Relaxed structures: Pbcn W2C(010) on P42/mnm IrO2(100)

3 cells of W2C(010) on 5 of IrO2(100), with [100] along [010]; the film is strained by +1.4% and −5.0% in the plane and +2.3% along its normal. The learned potential PET-MAD placed the film on the substrate, for up to three pairs of terminations. DFT then relaxed up to 6 Å on each side of the interface, with the rest of the substrate held and the rest of the film rigid, and the same atoms of each slab alone.

The interface (24 C, 30 Ir, 60 O and 48 W atoms), relaxed in r2SCAN+rVV10:
162
Lattice="0 4.4701 0 -15.7942 0 0 0 0 38.4" pbc="T T F"
O -12.637 1.662 6.507
O -9.478 1.662 6.507
O -6.319 1.662 6.507
O -3.161 1.662 6.507
O -0.002 1.662 6.507
Ir -14.218 2.199 7.51
Ir -11.059 2.199 7.51
Ir -7.901 2.199 7.51
Ir -4.742 2.199 7.51
Ir -1.583 2.199 7.51
O -12.639 3.123 8.359
O -9.48 3.123 8.359
O -6.321 3.123 8.359
O -3.162 3.123 8.359
O -0.003 3.123 8.359
O -14.215 0.891 8.908
O -11.056 0.891 8.908
O -7.897 0.891 8.908
O -4.738 0.891 8.908
O -1.579 0.891 8.908
Ir -12.635 0.009 9.752
Ir -9.476 0.009 9.752
Ir -6.317 0.009 9.752
Ir -3.158 0.009 9.752
Ir 0 0.009 9.752
O -14.214 3.613 10.622
O -11.056 3.613 10.622
O -7.897 3.613 10.622
O -4.738 3.613 10.622
O -1.579 3.613 10.622
O -12.636 1.378 11.142
O -9.477 1.378 11.142
O -6.318 1.378 11.142
O -3.159 1.378 11.142
O -0.001 1.378 11.142
Ir -14.215 2.235 12.009
Ir -11.056 2.235 12.009
Ir -7.897 2.235 12.009
Ir -4.738 2.235 12.009
Ir -1.579 2.235 12.009
O -12.635 3.09 12.864
O -9.476 3.09 12.864
O -6.318 3.09 12.864
O -3.159 3.09 12.864
O 0 3.09 12.864
O -14.215 0.855 13.389
O -11.056 0.855 13.389
O -7.897 0.855 13.389
O -4.738 0.855 13.389
O -1.579 0.855 13.389
Ir -12.637 4.466 14.236
Ir -9.474 4.466 14.236
Ir -0.006 4.467 14.245
Ir -3.161 0 14.26
Ir -6.31 4.463 14.251
O -11.05 3.585 15.045
O -14.222 3.594 15.056
O -7.895 3.592 15.062
O -4.728 3.579 15.096
O -1.589 3.591 15.082
O -12.631 1.357 15.628
O -9.477 1.353 15.635
O -6.303 1.34 15.662
O -3.166 1.345 15.7
O -0.009 1.349 15.66
Ir -14.199 2.248 16.455
Ir -7.902 2.244 16.457
Ir -4.739 2.233 16.531
Ir -11.053 2.252 16.452
Ir -1.585 2.259 16.507
O -15.781 3.193 17.188
O -12.623 3.225 17.181
O -9.483 3.185 17.203
O -6.323 3.182 17.228
O -3.171 3.195 17.349
O -7.922 0.921 17.926
O -14.149 0.966 17.939
O -11.083 1.02 17.962
O -1.53 1.032 18.018
O -4.802 0.964 18.065
Ir -15.72 0.049 18.692
Ir -9.521 0.126 18.79
Ir -6.435 4.409 18.752
Ir -12.607 4.463 18.759
Ir -3.087 0.111 18.879
O -14.197 3.325 19.392
O -10.974 3.312 19.385
O -8.111 3.315 19.439
O -1.478 3.454 19.423
O -4.704 3.428 19.63
C -12.751 0.988 20.705
W -8.932 2.06 20.682
C -7.281 1.031 20.755
C -2.406 0.955 20.806
W -14.329 2.217 20.968
W -3.914 2.202 21.041
W -11.103 4.311 21.036
W -0.693 4.354 21.038
W -5.711 4.316 21.175
C -10.085 1.091 22.314
C -15.368 1.087 22.387
W -11.88 2.185 22.434
C -4.827 1.099 22.503
W -6.603 2.202 22.484
W -1.363 2.164 22.459
W -13.656 4.37 22.485
W -8.332 4.421 22.473
W -3.114 4.354 22.567
W -14.498 2.14 24.007
W -9.235 2.141 23.971
C -12.729 3.275 24.018
C -7.487 3.288 24.037
W -10.963 4.421 23.958
W -0.426 4.418 24.004
W -3.946 2.132 24.075
C -2.18 3.257 24.062
W -5.729 4.448 24.076
W -11.847 2.147 25.547
C -15.354 3.289 25.542
C -10.103 3.279 25.52
W -8.376 4.439 25.546
W -6.594 2.15 25.571
W -1.304 2.14 25.574
C -4.84 3.286 25.563
W -13.601 4.424 25.553
W -3.078 4.425 25.578
C -12.727 1.049 27.126
C -7.462 1.049 27.126
C -2.197 1.049 27.126
W -14.478 2.199 27.13
W -9.213 2.199 27.13
W -3.948 2.199 27.13
W -10.974 4.374 27.125
W -5.709 4.374 27.125
W -0.444 4.374 27.125
C -15.359 1.049 28.648
C -10.094 1.049 28.648
C -4.83 1.049 28.648
W -11.863 2.195 28.642
W -6.598 2.195 28.642
W -1.333 2.195 28.642
W -13.59 4.374 28.642
W -8.325 4.374 28.642
W -3.06 4.374 28.642
W -10.992 0.01 30.262
W -5.728 0.01 30.262
W -0.463 0.01 30.262
W -14.455 2.087 30.263
W -9.191 2.087 30.263
W -3.926 2.087 30.263
C -12.725 3.286 30.251
C -7.46 3.286 30.251
C -2.196 3.286 30.251
W -11.701 2.104 31.547
W -6.436 2.104 31.547
W -1.172 2.104 31.547
W -13.747 4.465 31.55
W -8.482 4.465 31.55
W -3.217 4.465 31.55
C -15.36 3.287 31.897
C -10.095 3.287 31.897
C -4.83 3.287 31.897

The strained slab of Pbcn W2C(010) alone (24 C and 48 W atoms), relaxed in r2SCAN+rVV10:
72
Lattice="0 4.4701 0 -15.7942 0 0 0 0 25.6" pbc="T T F"
C -12.712 1.041 7.263
C -7.447 1.041 7.263
C -2.182 1.041 7.263
W -14.323 2.23 7.6
W -9.058 2.23 7.6
W -3.793 2.23 7.6
W -11.101 4.321 7.6
W -5.837 4.321 7.6
W -0.572 4.321 7.6
C -15.344 1.04 8.868
C -10.08 1.04 8.868
C -4.815 1.04 8.868
W -11.821 2.224 8.878
W -6.556 2.224 8.878
W -1.291 2.224 8.878
W -13.604 4.326 8.877
W -8.339 4.326 8.877
W -3.074 4.326 8.877
W -14.492 2.111 10.501
W -9.228 2.111 10.501
W -3.963 2.111 10.501
C -12.712 3.276 10.476
C -7.447 3.276 10.476
C -2.183 3.276 10.476
W -10.932 4.439 10.501
W -5.667 4.439 10.501
W -0.402 4.439 10.501
W -11.84 2.135 12.023
W -6.575 2.135 12.023
W -1.31 2.135 12.023
C -15.344 3.275 12.003
C -10.079 3.275 12.003
C -4.815 3.275 12.003
W -13.585 4.416 12.023
W -8.32 4.416 12.023
W -3.055 4.416 12.023
C -12.713 1.04 13.586
C -7.448 1.04 13.586
C -2.183 1.04 13.586
W -14.464 2.189 13.59
W -9.199 2.189 13.59
W -3.934 2.189 13.59
W -10.96 4.364 13.585
W -5.695 4.364 13.585
W -0.43 4.364 13.585
C -15.345 1.039 15.108
C -10.08 1.039 15.108
C -4.816 1.039 15.108
W -11.849 2.185 15.102
W -6.584 2.185 15.102
W -1.319 2.185 15.102
W -13.576 4.365 15.102
W -8.311 4.365 15.102
W -3.046 4.365 15.102
W -10.979 0.001 16.722
W -5.714 0.001 16.722
W -0.449 0.001 16.722
W -14.441 2.078 16.723
W -9.177 2.078 16.723
W -3.912 2.078 16.723
C -12.711 3.276 16.711
C -7.447 3.276 16.711
C -2.182 3.276 16.711
W -11.687 2.094 18.007
W -6.422 2.094 18.007
W -1.158 2.094 18.007
W -13.733 4.455 18.01
W -8.468 4.455 18.01
W -3.203 4.455 18.01
C -15.346 3.277 18.357
C -10.081 3.277 18.357
C -4.816 3.277 18.357

The strained slab of Pbcn W2C(010) alone (24 C and 48 W atoms), relaxed in r2SCAN+rVV10:
72
Lattice="0 4.4701 0 -15.7942 0 0 0 0 25.6" pbc="T T F"
C -15.698 0.967 7.201
C -10.433 0.967 7.201
C -5.168 0.967 7.201
W -12.178 0.037 7.503
W -6.913 0.037 7.503
W -1.649 0.037 7.503
W -13.953 1.898 7.503
W -8.688 1.898 7.503
W -3.424 1.898 7.503
C -13.066 3.203 8.889
C -7.801 3.203 8.889
C -2.536 3.203 8.889
W -11.339 2.039 8.967
W -6.075 2.039 8.967
W -0.81 2.039 8.967
W -14.791 4.366 8.967
W -9.527 4.366 8.967
W -4.262 4.366 8.967
W -13.956 2.054 10.456
W -8.691 2.054 10.456
W -3.426 2.054 10.456
C -15.698 3.203 10.464
C -10.433 3.203 10.464
C -5.168 3.203 10.464
W -12.175 4.351 10.456
W -6.91 4.352 10.455
W -1.646 4.352 10.456
C -13.065 0.967 12.045
C -7.8 0.967 12.045
C -2.536 0.967 12.045
W -11.326 2.112 12.038
W -6.061 2.112 12.038
W -0.796 2.112 12.038
W -14.805 4.294 12.038
W -9.541 4.294 12.038
W -4.276 4.294 12.038
C -15.697 0.967 13.552
C -10.433 0.967 13.552
C -5.168 0.967 13.552
W -13.952 2.116 13.568
W -8.687 2.116 13.568
W -3.422 2.116 13.568
W -12.18 4.292 13.574
W -6.915 4.292 13.574
W -1.651 4.292 13.574
W -11.318 2.06 15.119
W -6.054 2.06 15.119
W -0.789 2.06 15.119
C -13.067 3.2 15.128
C -7.802 3.2 15.128
C -2.537 3.2 15.128
W -14.812 4.343 15.122
W -9.547 4.343 15.122
W -4.282 4.343 15.122
W -13.956 2.063 16.673
W -8.691 2.063 16.673
W -3.426 2.063 16.673
C -15.699 3.2 16.674
C -10.434 3.2 16.674
C -5.169 3.2 16.674
W -12.173 4.34 16.668
W -6.908 4.34 16.668
W -1.643 4.34 16.668
W -14.793 0.01 18.079
W -9.528 0.01 18.079
W -4.263 0.01 18.079
W -11.34 1.923 18.078
W -6.076 1.923 18.078
W -0.811 1.923 18.078
C -13.066 0.964 18.363
C -7.802 0.964 18.363
C -2.537 0.964 18.363
